Relaxed structures from a DFT study of the aqueous cleavage of the Si-O bond of Si(OSiH3)(OH)2-OSiH3 (a cluster model of SiO2) by water (helped by H2SO4); 3 further explicit waters, its parts already together

They can include metastable forms and fragments. Learned potentials proposed many of the starting structures.

The reactants' complex (18 H, 12 O, 1 S and 3 Si atoms, singlet), relaxed in B3LYP-D4 in a continuum of water:
34
pbc="F F F"
O -1.077 0.837 -0.043
Si -1.517 -0.725 -0.277
O -0.188 -1.636 -0.598
O -2.489 -0.89 -1.553
Si -2.929 -0.475 -3.088
O -2.288 -1.204 1.054
Si -2.276 -1.869 2.565
O 2.293 2.73 0.513
O 2.933 -0.152 -1.496
S 1.932 0.465 -2.368
O 1.099 1.431 -1.627
O 2.46 0.992 -3.606
O 0.949 -0.701 -2.836
O 1.813 0.968 2.291
O -0.682 1.401 2.611
O 2.028 -1.21 0.873
H -0.316 1.158 -0.583
H 0.563 -1.619 0.053
H -4.406 -0.528 -3.172
H -2.333 -1.439 -4.041
H -2.451 0.895 -3.391
H -2.935 -3.193 2.503
H -0.878 -2.023 3.032
H -3.025 -0.977 3.477
H 0.55 -1.164 -2.042
H 1.909 2.331 -0.303
H 2.072 1.689 1.597
H 3.232 2.872 0.316
H 0.813 1.13 2.489
H 1.893 0.079 1.81
H -0.862 2.317 2.874
H -0.946 1.334 1.663
H 2.557 -1.94 1.232
H 2.504 -0.886 0.07

The products' complex (18 H, 12 O, 1 S and 3 Si atoms, singlet), relaxed in B3LYP-D4 in a continuum of water:
34
pbc="F F F"
O 0.451 -1.117 1.839
Si 1.244 -1.282 0.422
O 0.191 -1.565 -0.806
O 2.036 0.091 0.114
Si 2.914 1.398 0.604
O 0.085 0.198 -2.739
Si 1.419 1.072 -3.211
O 2.251 -2.556 0.599
O -2.162 1.495 -2.071
S -2.359 1.775 -0.647
O -0.89 1.882 -0.091
O -3.043 3.029 -0.389
O -3 0.651 0.066
O -1.807 -2.608 2.3
O -2.299 -1.799 -0.135
O -0.613 1.352 2.389
H -0.29 -1.728 2.073
H -1.333 -1.772 -0.459
H 4.019 1.599 -0.359
H 3.462 1.146 1.959
H 2.043 2.592 0.631
H 2.554 0.123 -3.19
H 1.225 1.607 -4.58
H 1.671 2.201 -2.284
H 2.747 -2.877 -0.17
H -2.368 -2.271 3.018
H -0.759 0.687 -2.542
H -0.818 1.725 0.925
H -1.756 -3.569 2.435
H -2.246 -2.149 0.813
H 0.167 -0.911 -1.569
H -2.595 -0.818 -0.078
H -0.178 0.469 2.314
H 0.036 1.93 2.819

An intermediate (18 H, 12 O, 1 S and 3 Si atoms, singlet), relaxed in B3LYP-D4 in a continuum of water:
34
pbc="F F F"
O 0.651 0.204 1.321
Si 0.552 0.013 -0.314
O -0.964 -0.302 -0.995
O 1.775 0.476 -1.308
Si 2.806 1.709 -1.662
O 0.999 -1.675 -0.338
Si 2.394 -2.366 -0.898
O -0.03 1.868 -0.283
O -2.122 -1.992 2.377
S -0.926 -2.856 2.361
O -0.696 -3.268 0.843
O 0.279 -2.137 2.774
O -1.153 -4.104 3.059
O -1.943 2.219 1.68
O -0.98 2.71 -2.588
O -2.816 -0.072 0.805
H 0.694 -0.623 1.845
H -1.045 -1.203 -1.346
H 3.316 2.33 -0.416
H 3.933 1.135 -2.431
H 2.124 2.739 -2.481
H 2.342 -3.793 -0.5
H 2.489 -2.28 -2.375
H 3.591 -1.735 -0.292
H -0.416 2.217 -1.142
H -0.678 2.08 0.433
H -2.55 -0.817 1.449
H -0.039 -2.649 0.376
H -2.537 2.987 1.632
H -1.588 2.219 2.585
H -1.949 2.67 -2.64
H -0.758 3.634 -2.788
H -2.171 -0.153 0.019
H -2.585 0.816 1.239

An intermediate (18 H, 12 O, 1 S and 3 Si atoms, singlet), relaxed in B3LYP-D4 in a continuum of water:
34
pbc="F F F"
O 0.749 0.368 1.292
Si 0.424 0.219 -0.301
O -1.121 -0.163 -0.785
O 1.599 0.355 -1.432
Si 2.724 1.379 -2.075
O 0.846 -1.661 -0.278
Si 2.153 -2.404 -1.069
O 0.027 1.993 -0.354
O -2.025 -1.95 3.029
S -0.668 -2.686 2.681
O -0.723 -2.981 1.232
O 0.426 -1.758 2.975
O -0.685 -3.87 3.51
O -0.929 2.928 -2.578
O -1.52 2.662 1.613
O -2.658 0.095 1.52
H 0.767 -0.428 1.868
H -1.274 -1.074 -1.079
H 3.45 2.079 -0.99
H 3.662 0.552 -2.865
H 2.06 2.37 -2.954
H 2.098 -3.811 -0.617
H 1.965 -2.316 -2.529
H 3.41 -1.763 -0.639
H -0.567 2.322 0.409
H -0.354 2.355 -1.222
H -2.221 -1.155 2.426
H 0.237 -2.239 0.31
H -1.54 2.297 -2.993
H -0.214 3.043 -3.226
H -2.052 1.84 1.716
H -2.159 3.356 1.387
H -3.62 0.072 1.393
H -2.267 -0.026 0.622
